Relaxed structures from a DFT study of these cases:
- a Si dangling bond (backed by three O) with added F near the interface of SiO2 on Si0.75Ge0.25(110) strained to Si
- a Si dangling bond (backed by three O) near the interface of SiO2 on Si0.75Ge0.25(110) strained to Si

They can include metastable forms and reference structures, such as a clean host or a free molecule. Learned potentials proposed many of the starting structures, and made any amorphous part.

A periodic cell (FGe24H6O73Si128, charge -1), relaxed in r2SCAN:
232
Lattice="10.8886 0 0 0 11.5491 0 -0.1192 0.8476 31.2664" pbc="T T T"
Si 1.5 0.325 0.607
Si 7.947 2.153 0.636
Si 1.505 4.088 0.552
Si 7.985 6.079 0.626
Si 1.467 7.903 0.611
Si 2.86 6.033 0.664
Si 2.732 9.883 0.682
Si 2.908 2.206 0.778
Si 6.702 4.133 0.828
Si 6.721 8.03 0.836
Si 8.077 9.938 0.792
Si 6.634 0.217 0.855
Si 0.017 0.3 2.501
Si 9.505 2.198 2.458
Si 0.025 4.119 2.463
Si 9.507 6.026 2.462
Ge 0.03 7.952 2.548
Si 9.547 9.923 2.607
Si 4.025 6.047 2.703
Si 3.99 9.902 2.678
Si 5.349 0.245 2.783
Si 4.052 2.181 2.791
Ge 5.408 4.125 2.796
Ge 5.398 7.992 2.785
Si 1.244 0.268 4.537
Si 8.163 2.192 4.459
Si 1.29 4.158 4.492
Si 8.206 6.044 4.486
Si 6.789 0.285 4.612
Ge 2.618 2.198 4.645
Si 6.859 4.13 4.648
Si 2.672 6.046 4.598
Si 1.302 7.943 4.596
Ge 2.65 9.899 4.624
Ge 8.191 9.9 4.59
Si 6.826 7.945 4.664
Si 10.853 0.243 6.501
Ge 9.468 2.168 6.473
Ge -0.019 4.149 6.492
Si 5.474 4.143 6.547
Si 4.083 6.042 6.499
Si 9.498 6.087 6.459
Si -0.022 7.978 6.538
Si 5.461 0.255 6.554
Ge 4.08 2.206 6.588
Si 5.438 7.97 6.564
Si 4.084 9.896 6.553
Si 9.513 9.887 6.571
Ge 8.126 6.061 8.417
Ge 1.346 0.265 8.462
Si 6.792 0.263 8.484
Si 2.704 2.219 8.527
Si 8.127 2.188 8.46
Si 1.336 4.105 8.476
Si 6.776 4.101 8.486
Ge 2.719 6.049 8.467
Si 1.338 7.994 8.468
Si 6.75 8.004 8.52
Si 2.74 9.872 8.492
Si 8.148 9.895 8.489
Si 9.489 2.186 10.386
Si -0.011 4.085 10.405
Si 4.076 6.084 10.425
Ge 9.543 6.061 10.393
Si 0.019 8.017 10.425
Si 9.513 9.897 10.407
Si -0.033 11.818 10.428
Ge 5.407 11.813 10.439
Si 4.013 2.2 10.461
Ge 5.418 4.123 10.453
Si 5.431 7.985 10.476
Si 4.036 9.861 10.462
Si 8.133 2.192 12.315
Si 1.319 4.101 12.347
Ge 2.679 6.063 12.349
Si 1.343 11.803 12.348
Si 2.679 2.186 12.39
Si 6.782 4.094 12.408
Ge 8.137 6.053 12.381
Si 1.308 8.018 12.403
Si 6.743 7.99 12.436
Si 2.709 9.898 12.411
Ge 8.163 9.896 12.38
Si 6.776 11.832 12.395
Ge 9.521 2.219 14.246
Si 4.056 2.171 14.299
Si 5.425 4.073 14.328
Si 0.011 4.153 14.294
Ge 4.098 6.066 14.331
Si 9.53 6.064 14.306
Ge 0.014 11.78 14.334
Si 5.418 11.824 14.315
Si -0.024 7.98 14.355
Si 5.427 8.031 14.401
Si 4.03 9.917 14.384
Si 9.485 9.862 14.37
Si 1.457 4.1 16.153
Ge 8.077 6.053 16.194
Si 6.76 11.827 16.242
Si 2.778 2.167 16.258
Ge 8.201 2.195 16.263
Si 6.736 4.091 16.266
Si 2.729 6.036 16.267
Si 8.074 9.902 16.253
Si 1.351 11.85 16.317
Ge 1.304 7.973 16.371
Si 6.685 8.014 16.405
Si 2.712 9.926 16.373
Si 0.188 4.19 18.072
Si 9.517 5.938 18.05
Si 4.114 2.177 18.212
Si 9.662 2.324 18.175
Si 5.438 4.11 18.242
Si 4.029 5.993 18.214
Si 9.409 9.961 18.159
Si -0.042 11.805 18.236
Si 5.47 11.805 18.205
Si 10.662 7.967 18.262
Si 5.279 7.951 18.399
Si 4.014 9.987 18.374
O 8.584 5.506 19.343
H 3.188 2.157 19.383
O 8.62 2.756 19.377
O 1.044 4.327 19.485
O 8.529 10.105 19.547
O 6.47 11.76 19.511
O 6.381 4.103 19.599
O 3.084 5.987 19.557
O 0.865 11.569 19.577
O 3.15 10.307 19.742
O 6.04 7.694 19.847
Si 7.961 4.131 19.944
Si 1.904 5.329 20.441
Si 7.442 10.878 20.46
Si 0.281 7.927 20.553
Si 1.785 10.661 20.566
O 0.989 6.532 21.006
O 1.113 9.25 20.951
H 9.848 7.988 21.2
O 6.645 9.754 21.29
Si 6.075 8.239 21.38
O 8.289 4.137 21.493
O 8.127 11.903 21.5
O 2.507 4.501 21.668
O 1.946 11.51 21.898
O 4.618 8.316 22.07
O 7.008 7.261 22.29
O 3.126 2.094 22.581
O 4.963 3.984 22.556
Si 3.37 3.677 22.738
Si 7.729 0.838 22.999
O 6.639 2.02 22.955
Si 8.726 4.623 22.957
O 9.179 6.181 23.006
Si 2.093 0.975 23.156
O 0.71 1.747 23.548
O 9.962 3.745 23.472
Si 8.111 7.308 23.499
Si 6.094 3.404 23.577
Si 4.439 8.453 23.701
O 8.479 8.89 23.691
O 9.049 1.289 23.781
O 7.361 4.385 23.816
O 7.047 11.167 23.769
Si 10.237 2.304 24.171
O 4.105 6.931 24.221
O 3.391 9.488 24.206
O 2.957 4.056 24.265
O 5.929 8.866 24.264
O 1.029 9.27 24.35
Si 7.273 9.729 24.435
O 2.614 11.759 24.439
H 0.128 9.46 24.625
O 5.353 3.211 25.011
O 7.835 6.849 25.05
Si 2.11 10.294 25.103
Si 3.933 3.796 25.544
O 10.157 2.543 25.782
Si 3.65 6.695 25.756
O 2.046 6.839 25.929
F 0.818 11.052 25.898
O 7.623 9.988 25.994
O 10.298 7.127 26.112
O 9.053 4.868 26.338
O 4.117 5.226 26.273
Si 8.824 6.47 26.278
H 6.588 0.724 26.499
O 3.284 2.716 26.537
O 4.411 7.805 26.636
O 2.814 9.957 26.591
Si 9.481 3.433 26.947
Si 0.809 7.046 26.924
Si 6.737 10.91 27.008
O 5.312 10.233 27.23
Si 4.047 9.248 27.283
O 8.148 2.785 27.627
O 8.153 7.038 27.636
O 1.377 1.391 27.835
O 0.992 8.339 27.862
Si 2.66 2.34 27.96
O 0.799 5.828 27.98
O 10.485 3.59 28.214
O 7.467 10.945 28.459
O 9.863 12.077 28.56
O 2.193 3.704 28.721
O 9.673 9.469 28.706
Si 0.779 4.489 28.838
O 3.743 1.537 28.867
O 3.853 8.853 28.866
Si 7.49 3.348 28.993
O 7.444 4.948 28.957
Si 7.46 6.549 28.997
Si 0.355 9.22 29.024
Si 0.541 12.157 28.952
O 5.958 2.862 29.099
O 5.949 7.12 29.115
O 1.107 10.651 29.148
Si 8.93 10.857 29.082
Si 4.777 7.97 29.846
Si 4.816 2.094 29.927
O 8.334 2.889 30.318
O 8.35 6.993 30.298
O 0.65 1.351 30.404
O 0.522 4.829 30.408
O 0.478 8.533 30.494
O 3.814 6.949 30.673
O 8.864 10.931 30.699
O 5.517 0.922 30.797
H 3.572 10.751 30.822
O 4.025 3.081 30.943
O 5.516 8.989 30.87
H 5.61 5.027 30.98

A periodic cell (FGe24H6O73Si128, charge -1), relaxed in r2SCAN:
232
Lattice="10.8886 0 0 0 11.5491 0 -0.1192 0.8476 31.2664" pbc="T T T"
Si 1.511 4.092 0.546
Si 1.506 0.326 0.615
Si 7.954 2.154 0.642
Si 7.987 6.08 0.626
Si 1.476 7.903 0.6
Si 2.867 6.032 0.672
Si 2.738 9.885 0.682
Si 2.912 2.208 0.777
Si 6.708 4.132 0.83
Si 6.723 8.032 0.832
Si 8.08 9.94 0.794
Si 6.639 0.218 0.859
Si 0.021 0.299 2.507
Si 9.51 2.197 2.463
Si 0.028 4.119 2.459
Si 9.51 6.027 2.46
Ge 0.035 7.951 2.54
Si 9.551 9.921 2.608
Si 4.03 6.05 2.709
Si 3.994 9.903 2.679
Si 5.351 0.248 2.784
Si 4.054 2.184 2.791
Ge 5.412 4.127 2.797
Ge 5.403 7.994 2.784
Si 1.247 0.267 4.541
Si 8.166 2.192 4.462
Si 1.292 4.159 4.49
Si 8.209 6.045 4.485
Si 6.792 0.286 4.613
Ge 2.62 2.199 4.645
Si 6.862 4.13 4.649
Si 2.674 6.047 4.601
Si 1.304 7.943 4.592
Ge 2.653 9.898 4.625
Ge 8.194 9.9 4.59
Si 6.83 7.945 4.663
Si 10.856 0.243 6.503
Ge 9.47 2.168 6.475
Ge -0.016 4.149 6.49
Si 5.476 4.143 6.547
Si 4.085 6.041 6.501
Si 9.501 6.087 6.458
Si -0.02 7.978 6.536
Si 5.463 0.254 6.554
Ge 4.082 2.206 6.588
Si 5.44 7.97 6.564
Si 4.086 9.895 6.553
Si 9.515 9.887 6.571
Ge 8.127 6.06 8.416
Ge 1.348 0.265 8.464
Si 6.793 0.263 8.484
Si 2.706 2.218 8.527
Si 8.128 2.187 8.461
Si 1.337 4.105 8.475
Si 6.777 4.1 8.486
Ge 2.721 6.048 8.468
Si 1.34 7.993 8.466
Si 6.751 8.003 8.52
Si 2.742 9.871 8.491
Si 8.149 9.895 8.489
Si 9.49 2.185 10.387
Si -0.01 4.084 10.403
Si 4.077 6.083 10.426
Ge 9.544 6.06 10.392
Si 0.02 8.016 10.422
Si 9.514 9.896 10.406
Si -0.032 11.817 10.429
Ge 5.408 11.812 10.439
Si 4.013 2.199 10.462
Ge 5.419 4.122 10.453
Si 5.432 7.984 10.476
Si 4.037 9.86 10.461
Si 8.134 2.19 12.315
Si 1.319 4.099 12.347
Ge 2.678 6.061 12.348
Si 1.344 11.802 12.35
Si 2.679 2.185 12.391
Si 6.783 4.092 12.409
Ge 8.137 6.051 12.38
Si 1.308 8.016 12.4
Si 6.744 7.989 12.436
Si 2.709 9.896 12.41
Ge 8.164 9.895 12.38
Si 6.777 11.831 12.395
Ge 9.519 2.216 14.247
Si 4.056 2.17 14.3
Si 0.01 4.15 14.293
Si 5.426 4.07 14.329
Ge 4.098 6.063 14.329
Si 9.53 6.061 14.304
Ge 0.014 11.779 14.336
Si 5.418 11.823 14.315
Si -0.025 7.978 14.35
Si 5.426 8.028 14.399
Si 4.031 9.916 14.382
Si 9.484 9.861 14.37
Si 1.458 4.097 16.152
Ge 8.076 6.052 16.193
Si 8.068 9.899 16.25
Si 6.753 11.824 16.245
Si 2.78 2.166 16.26
Ge 8.198 2.191 16.264
Si 6.735 4.089 16.27
Si 2.731 6.033 16.265
Si 1.351 11.848 16.32
Ge 1.308 7.971 16.362
Si 6.682 8.011 16.403
Si 2.713 9.924 16.369
Si 9.518 5.937 18.047
Si 0.186 4.188 18.068
Si 4.114 2.176 18.216
Si 9.66 2.322 18.175
Si 5.44 4.109 18.249
Si 4.028 5.99 18.213
Si 10.663 7.971 18.247
Si 9.4 9.96 18.154
Si -0.048 11.8 18.234
Si 5.464 11.798 18.212
Si 5.278 7.947 18.398
Si 4.006 9.978 18.375
O 8.585 5.508 19.34
H 3.184 2.159 19.385
O 8.618 2.756 19.374
O 1.039 4.325 19.484
O 8.527 10.101 19.545
O 6.464 11.751 19.516
O 6.384 4.106 19.605
O 3.076 5.99 19.552
O 0.844 11.542 19.582
O 3.128 10.281 19.738
O 6.039 7.692 19.846
Si 7.966 4.132 19.945
Si 1.9 5.328 20.437
Si 0.272 7.921 20.534
Si 7.442 10.873 20.464
Si 1.772 10.646 20.571
O 0.984 6.532 21.005
O 1.102 9.234 20.987
H 9.834 7.974 21.171
O 6.649 9.746 21.294
Si 6.07 8.233 21.38
O 8.309 4.14 21.491
O 8.127 11.903 21.497
O 2.506 4.504 21.665
O 1.941 11.504 21.895
O 4.608 8.322 22.061
O 6.98 7.245 22.3
O 4.962 3.988 22.55
O 3.128 2.09 22.563
Si 3.37 3.673 22.729
O 6.638 2.029 22.944
Si 7.734 0.85 22.994
Si 8.736 4.629 22.958
O 9.175 6.193 23.006
Si 2.099 0.972 23.151
O 9.98 3.762 23.476
Si 8.095 7.311 23.5
O 0.723 1.748 23.555
Si 6.096 3.411 23.57
Si 4.425 8.459 23.692
O 8.437 8.893 23.668
O 9.053 1.318 23.766
O 7.366 4.388 23.808
O 7.053 11.189 23.776
H 1.246 8.736 23.877
Si 10.249 2.315 24.17
O 4.131 6.924 24.213
O 3.288 9.421 24.158
O 2.952 4.047 24.257
O 5.887 8.923 24.272
Si 7.263 9.744 24.433
O 2.646 11.748 24.419
O 0.881 9.382 24.483
O 5.354 3.226 25.006
O 7.822 6.855 25.052
Si 2.078 10.334 25.14
Si 3.927 3.795 25.538
Si 3.651 6.701 25.743
O 10.167 2.553 25.781
O 2.042 6.883 25.876
O 7.611 9.988 25.994
F 0.885 11.155 25.963
O 10.298 7.095 26.105
O 9.022 4.862 26.327
O 4.087 5.227 26.27
Si 8.815 6.467 26.273
O 3.288 2.713 26.534
H 6.557 12.265 26.504
O 4.415 7.798 26.634
O 2.85 9.963 26.58
Si 9.488 3.443 26.945
Si 0.815 7.067 26.898
Si 6.736 10.907 27.018
Si 4.057 9.236 27.295
O 5.329 10.209 27.281
O 8.171 2.779 27.641
O 8.157 7.04 27.637
O 0.989 8.363 27.833
O 1.38 1.419 27.857
Si 2.672 2.352 27.965
O 0.868 5.852 27.96
O 10.503 3.635 28.198
O 7.48 10.964 28.46
O 9.872 12.088 28.568
O 2.217 3.72 28.724
O 9.679 9.478 28.713
Si 0.808 4.518 28.824
O 3.758 1.544 28.864
O 3.837 8.825 28.871
Si 7.507 3.347 29.001
O 7.457 4.947 28.961
Si 7.466 6.548 28.997
Si 0.365 9.231 29.012
Si 0.548 12.167 28.96
O 5.975 2.862 29.109
O 5.952 7.113 29.116
O 1.119 10.661 29.145
Si 8.939 10.868 29.085
Si 4.779 7.959 29.85
Si 4.828 2.095 29.93
O 8.35 2.892 30.328
O 8.354 6.996 30.299
O 0.649 1.351 30.418
O 0.54 4.856 30.394
O 0.502 8.53 30.475
O 3.829 6.937 30.688
O 8.87 10.939 30.703
O 5.524 0.92 30.8
H 3.58 10.758 30.824
O 4.034 3.079 30.946
O 5.519 8.988 30.864
H 5.617 5.021 30.981

A periodic cell (FGe24H6O73Si128, charge -1), relaxed in r2SCAN:
232
Lattice="10.8886 0 0 0 11.5491 0 -0.1192 0.8476 31.2664" pbc="T T T"
Si 1.506 4.114 0.54
Si 1.513 0.345 0.614
Si 7.935 2.17 0.639
Si 7.966 6.096 0.619
Si 1.47 7.921 0.616
Si 2.86 6.05 0.678
Si 2.736 9.899 0.694
Si 2.908 2.229 0.779
Si 6.69 4.148 0.833
Si 6.699 8.047 0.823
Si 8.067 9.945 0.786
Si 6.629 0.228 0.853
Si 0.009 0.312 2.496
Si 9.499 2.211 2.457
Si 0.018 4.133 2.451
Si 9.496 6.041 2.455
Ge 0.022 7.965 2.546
Si 9.537 9.935 2.605
Si 4.025 6.063 2.713
Si 3.99 9.918 2.689
Si 5.348 0.261 2.785
Si 4.052 2.2 2.793
Ge 5.408 4.142 2.807
Ge 5.396 8.007 2.786
Si 1.238 0.28 4.536
Si 8.162 2.204 4.464
Si 1.284 4.17 4.486
Si 8.206 6.057 4.488
Si 6.787 0.299 4.616
Ge 2.613 2.21 4.644
Si 2.667 6.058 4.603
Si 1.296 7.954 4.597
Ge 2.645 9.911 4.63
Ge 8.189 9.914 4.593
Si 6.86 4.142 4.656
Si 6.826 7.957 4.663
Si 10.853 0.253 6.505
Ge 9.467 2.178 6.478
Ge -0.019 4.159 6.492
Si 4.081 6.051 6.503
Si 9.498 6.097 6.462
Si -0.024 7.988 6.543
Si 5.459 0.265 6.558
Ge 4.076 2.216 6.59
Si 5.472 4.153 6.553
Si 5.436 7.98 6.565
Si 4.081 9.906 6.558
Si 9.512 9.898 6.575
Ge 8.126 6.068 8.422
Ge 1.346 0.273 8.469
Si 6.791 0.271 8.488
Si 2.704 2.227 8.533
Si 8.127 2.196 8.466
Si 1.335 4.113 8.479
Si 6.774 4.108 8.493
Ge 2.72 6.056 8.474
Si 1.338 8.002 8.474
Si 6.749 8.012 8.521
Si 2.74 9.88 8.499
Si 8.148 9.904 8.495
Si 9.49 2.191 10.392
Si -0.009 4.09 10.41
Si 4.078 6.089 10.432
Ge 9.543 6.066 10.4
Si 0.02 8.022 10.432
Si 9.515 9.904 10.414
Si -0.032 11.824 10.438
Ge 5.408 11.819 10.446
Si 4.013 2.206 10.469
Ge 5.42 4.129 10.463
Si 5.433 7.991 10.478
Si 4.037 9.866 10.469
Si 8.136 2.194 12.323
Si 2.683 2.19 12.4
Si 1.321 4.104 12.354
Si 6.784 4.096 12.421
Ge 2.682 6.066 12.358
Ge 8.139 6.055 12.39
Si 1.31 8.021 12.411
Si 6.747 7.994 12.437
Si 2.711 9.901 12.42
Ge 8.167 9.9 12.39
Si 1.346 11.807 12.361
Si 6.778 11.836 12.403
Si 4.059 2.172 14.312
Ge 9.524 2.218 14.253
Si 5.431 4.073 14.345
Si 0.014 4.153 14.303
Ge 4.102 6.066 14.34
Si 9.533 6.064 14.317
Si 5.422 11.825 14.326
Si -0.022 7.98 14.364
Si 5.431 8.033 14.399
Si 4.033 9.919 14.394
Si 9.491 9.865 14.381
Ge 0.021 11.782 14.353
Si 1.46 4.097 16.164
Ge 8.085 6.053 16.21
Si 2.783 2.167 16.273
Ge 8.209 2.192 16.273
Si 6.745 4.09 16.287
Si 2.733 6.033 16.276
Si 8.085 9.906 16.269
Si 1.355 11.846 16.344
Si 6.763 11.826 16.254
Ge 1.306 7.97 16.381
Si 6.694 8.017 16.395
Si 2.715 9.92 16.385
Si 0.195 4.191 18.086
Si 9.523 5.938 18.071
Si 4.121 2.177 18.227
Si 9.672 2.319 18.186
Si 4.038 5.988 18.22
Si 9.411 9.96 18.186
Si 5.463 11.796 18.213
Si 5.452 4.108 18.269
Si 10.671 7.969 18.279
Si -0.031 11.802 18.274
Si 5.295 7.943 18.379
Si 4.012 9.975 18.389
H 3.193 2.156 19.397
O 8.612 2.743 19.371
O 8.597 5.496 19.365
O 1.054 4.333 19.498
O 6.453 11.735 19.523
O 6.392 4.106 19.63
O 3.091 5.997 19.562
O 8.521 10.092 19.568
O 0.868 11.574 19.627
O 6.113 7.67 19.795
O 3.145 10.291 19.76
Si 7.977 4.118 19.964
Si 1.917 5.335 20.451
Si 7.422 10.855 20.478
Si 0.29 7.929 20.571
Si 1.795 10.659 20.603
O 1.006 6.538 21.024
O 1.114 9.251 20.998
H 9.853 7.98 21.208
Si 6.104 8.182 21.337
O 6.621 9.718 21.294
O 8.345 4.098 21.505
O 8.083 11.886 21.518
O 2.529 4.507 21.675
O 1.993 11.493 21.946
O 4.614 8.192 21.976
O 7.005 7.205 22.275
O 3.126 2.108 22.616
O 4.979 3.998 22.58
Si 3.385 3.693 22.757
Si 7.714 0.849 23.016
O 6.57 1.988 22.985
Si 8.788 4.591 22.969
O 9.198 6.164 23.005
Si 2.123 0.969 23.2
O 10.06 3.765 23.487
Si 8.114 7.279 23.483
O 0.743 1.691 23.65
Si 6.109 3.404 23.598
Si 4.434 8.357 23.593
O 9.031 1.41 23.698
O 8.42 8.866 23.65
O 7.418 4.333 23.819
O 7.095 11.18 23.837
O 3.212 9.292 23.971
Si 10.256 2.304 24.202
O 4.153 6.873 24.213
O 5.834 8.945 24.169
O 2.968 4.086 24.28
Si 7.247 9.704 24.427
O 2.734 11.758 24.476
O 0.785 9.919 24.854
O 5.372 3.281 25.046
O 7.817 6.839 25.036
Si 2.304 10.234 24.971
H 10.751 10.619 25.358
Si 3.936 3.832 25.565
Si 3.65 6.725 25.75
O 10.162 2.585 25.798
F 9.982 11.25 25.781
O 2.048 6.946 25.859
O 7.484 9.813 26.014
O 10.288 7.133 26.11
O 9.026 4.888 26.347
O 4.067 5.262 26.318
Si 8.809 6.488 26.273
H 6.66 12.215 26.431
O 3.294 2.726 26.535
O 2.893 10.037 26.503
O 4.42 7.873 26.579
Si 0.815 7.089 26.884
Si 9.472 3.459 26.957
Si 6.757 10.874 27.004
Si 4.064 9.289 27.291
O 5.299 10.3 27.341
O 8.146 2.801 27.639
O 8.134 7.057 27.63
O 1.379 1.373 27.79
Si 2.656 2.335 27.948
O 0.882 5.836 27.905
O 1.016 8.36 27.851
O 10.477 3.643 28.221
O 7.497 10.945 28.444
O 9.869 12.118 28.622
O 2.185 3.69 28.715
O 9.696 9.482 28.708
Si 0.799 4.526 28.809
O 3.807 8.838 28.847
O 3.732 1.534 28.865
Si 7.477 3.365 28.995
O 7.409 4.965 28.954
Si 7.437 6.567 28.986
Si 0.375 9.235 29.015
Si 0.553 12.176 28.952
O 5.948 2.864 29.097
O 5.924 7.142 29.097
O 1.128 10.669 29.124
Si 8.95 10.868 29.078
Si 4.753 7.982 29.838
Si 4.806 2.097 29.923
O 8.322 2.919 30.324
O 8.325 7.01 30.289
O 0.711 1.381 30.391
O 0.554 4.899 30.375
O 0.506 8.55 30.485
O 3.803 6.962 30.677
O 8.861 10.918 30.7
O 5.506 0.93 30.799
H 3.573 10.766 30.832
O 4.017 3.089 30.935
O 5.493 9.008 30.855
H 5.59 5.038 30.991

A periodic cell (FGe24H6O73Si128, charge -1), relaxed in r2SCAN:
232
Lattice="10.8886 0 0 0 11.5491 0 -0.1192 0.8476 31.2664" pbc="T T T"
Si 1.434 7.991 0.549
Si 1.325 0.329 0.594
Si 7.891 2.101 0.628
Si 1.541 4.087 0.565
Si 7.864 5.994 0.633
Si 2.799 6.086 0.603
Si 2.674 9.95 0.71
Si 6.653 0.096 0.8
Si 2.853 2.14 0.751
Si 6.593 4.047 0.847
Si 6.513 7.88 0.996
Si 7.935 9.686 0.979
Si 10.872 4.093 2.445
Si 9.441 5.99 2.435
Si 10.836 0.283 2.549
Si 9.44 2.178 2.465
Ge 10.86 7.923 2.497
Si 3.891 5.984 2.703
Si 3.943 9.909 2.697
Si 9.502 9.893 2.674
Si 5.38 0.192 2.766
Si 4.015 2.091 2.767
Ge 5.311 4.08 2.812
Ge 5.214 7.911 2.903
Si 8.117 2.179 4.473
Si 1.224 4.101 4.495
Si 8.155 6.013 4.475
Si 1.185 0.242 4.571
Si 6.763 0.26 4.632
Ge 2.583 2.152 4.634
Si 6.793 4.106 4.649
Si 2.582 5.992 4.612
Si 1.248 7.911 4.563
Ge 2.592 9.88 4.632
Ge 8.143 9.866 4.64
Si 6.769 7.911 4.684
Si 9.463 6.057 6.446
Si 10.804 0.221 6.532
Ge 9.417 2.144 6.49
Ge 10.829 4.111 6.505
Si 4.036 6.014 6.496
Si 10.834 7.95 6.527
Si 5.425 0.23 6.563
Ge 4.044 2.181 6.585
Si 5.434 4.122 6.56
Si 5.398 7.939 6.587
Si 4.047 9.87 6.554
Si 9.479 9.854 6.604
Ge 8.105 6.039 8.414
Ge 1.321 0.247 8.477
Si 6.764 0.24 8.493
Si 2.682 2.199 8.533
Si 8.093 2.167 8.476
Si 1.312 4.083 8.483
Si 6.748 4.084 8.495
Ge 2.695 6.027 8.477
Si 1.315 7.972 8.46
Si 6.724 7.979 8.535
Si 2.715 9.852 8.497
Si 8.121 9.872 8.517
Si 9.476 2.171 10.39
Si -0.021 4.069 10.418
Ge 9.534 6.045 10.384
Si 4.064 6.068 10.433
Si 0.009 8.002 10.426
Si 9.503 9.883 10.423
Si 10.845 11.804 10.447
Si 4.002 2.186 10.466
Ge 5.407 4.11 10.47
Si 5.419 7.968 10.491
Si 4.024 9.845 10.464
Ge 5.395 11.797 10.453
Si 8.135 2.183 12.321
Si 2.685 2.178 12.403
Si 1.323 4.09 12.359
Si 6.784 4.085 12.422
Ge 8.14 6.042 12.373
Ge 2.681 6.053 12.364
Si 1.311 8.009 12.402
Si 6.747 7.98 12.443
Si 2.712 9.889 12.417
Ge 8.165 9.888 12.399
Si 1.348 11.795 12.361
Si 6.778 11.824 12.406
Ge 9.54 2.215 14.241
Si 4.072 2.171 14.313
Si 0.031 4.148 14.312
Ge 4.113 6.06 14.344
Si 9.55 6.058 14.284
Si 5.434 11.823 14.334
Si 5.446 4.071 14.356
Si -0.009 7.975 14.356
Si 5.443 8.026 14.408
Si 4.048 9.914 14.385
Si 9.502 9.86 14.382
Ge 0.033 11.777 14.354
Si 1.482 4.104 16.183
Ge 8.117 6.056 16.173
Si 2.806 2.172 16.277
Ge 8.234 2.198 16.257
Si 6.77 4.096 16.298
Si 2.763 6.037 16.292
Si 8.102 9.908 16.269
Si 1.383 11.85 16.336
Si 6.787 11.832 16.26
Ge 1.334 7.973 16.367
Si 6.723 8.013 16.398
Si 2.743 9.921 16.375
Si 9.557 5.96 18.03
Si 0.23 4.209 18.116
Si 4.148 2.178 18.232
Si 9.699 2.337 18.167
Si 4.073 6 18.241
Si 9.443 9.981 18.172
Si 5.501 11.803 18.227
Si 5.476 4.112 18.288
Si 10.705 7.991 18.262
Si -0.003 11.822 18.257
Si 5.351 7.946 18.4
Si 4.056 9.971 18.369
O 8.59 2.755 19.311
O 8.542 5.534 19.256
H 3.218 2.157 19.401
O 1.086 4.357 19.535
O 6.482 11.746 19.549
O 3.13 6.012 19.587
O 8.571 10.127 19.564
O 0.897 11.597 19.613
O 6.4 4.112 19.666
O 3.167 10.276 19.728
O 6.182 7.711 19.821
Si 8.002 4.148 19.909
Si 1.95 5.367 20.481
Si 0.322 7.966 20.549
Si 7.487 10.893 20.488
Si 1.834 10.679 20.571
O 1.038 6.583 21.028
O 1.132 9.293 21.012
H 9.878 8.028 21.169
O 6.724 9.754 21.337
O 8.534 4.178 21.399
Si 6.18 8.228 21.36
O 8.168 11.924 21.518
O 2.566 4.578 21.734
O 2.09 11.533 21.897
O 4.67 8.291 21.959
O 7.031 7.264 22.357
O 3.256 2.165 22.543
O 5.066 4.072 22.529
Si 3.487 3.75 22.757
O 6.719 2.091 22.947
Si 8.92 4.716 22.862
O 9.31 6.295 22.921
Si 7.834 0.927 23.01
Si 2.206 1.066 23.098
O 10.171 3.873 23.387
O 0.838 1.809 23.498
Si 6.248 3.526 23.517
Si 8.192 7.312 23.533
O 7.516 4.503 23.644
Si 4.473 8.454 23.565
O 9.174 1.456 23.685
O 8.454 8.917 23.712
O 3.21 9.37 23.92
O 7.214 11.283 23.882
Si 10.378 2.438 24.126
O 4.176 6.979 24.177
O 5.837 9.087 24.177
O 3.128 4.071 24.315
Si 7.275 9.787 24.448
O 2.769 11.859 24.413
O 0.794 10.222 24.694
H 0.328 9.42 24.938
Si 2.39 10.363 24.914
O 5.595 3.44 24.996
O 8.008 6.814 25.064
Si 4.172 3.945 25.568
O 10.364 2.626 25.706
Si 3.703 6.823 25.724
O 2.097 7.018 25.852
O 7.551 9.871 26.035
O 8.949 4.603 26.201
O 4.218 5.399 26.273
Si 8.884 6.187 26.318
O 10.41 6.826 26.326
O 4.449 8.001 26.531
O 2.796 10.058 26.452
O 3.739 2.876 26.662
F 1.908 1.202 27.045
Si 0.961 7.047 27.018
O 5.19 10.525 27.011
Si 9.677 3.236 27.098
H 7.099 12.156 27.06
Si 4.058 9.409 27.224
Si 6.773 10.738 27.174
O 8.142 6.825 27.628
O 8.182 2.785 27.688
O 1.011 8.501 27.739
Si 2.801 2.247 27.788
O 10.516 1.943 27.996
O 10.391 4.347 28.105
O 1.449 5.977 28.135
O 2.003 3.416 28.562
O 9.589 9.267 28.614
O 7.137 10.143 28.649
O 0.62 11.008 28.749
Si 0.907 4.596 28.793
O 3.911 9.019 28.8
Si 0.296 9.419 28.845
O 3.687 1.398 28.85
Si 7.441 3.313 28.993
O 7.135 4.89 28.999
Si 7.353 6.474 28.971
O 5.889 7.192 29.048
Si 10.583 0.804 29.065
O 5.962 2.659 29.116
O 9.059 11.806 29.247
Si 8.575 10.277 29.35
Si 4.738 8.037 29.806
Si 4.771 1.951 29.915
O 8.33 2.985 30.34
O 8.211 6.915 30.305
O 0.615 8.848 30.334
O 0.663 4.817 30.382
O 0.266 1.312 30.525
O 3.704 7.026 30.567
H 3.47 10.793 30.813
O 5.448 12.332 30.816
O 3.953 2.96 30.894
O 5.423 8.961 30.947
O 8.61 9.947 30.922
H 5.468 4.966 31.027
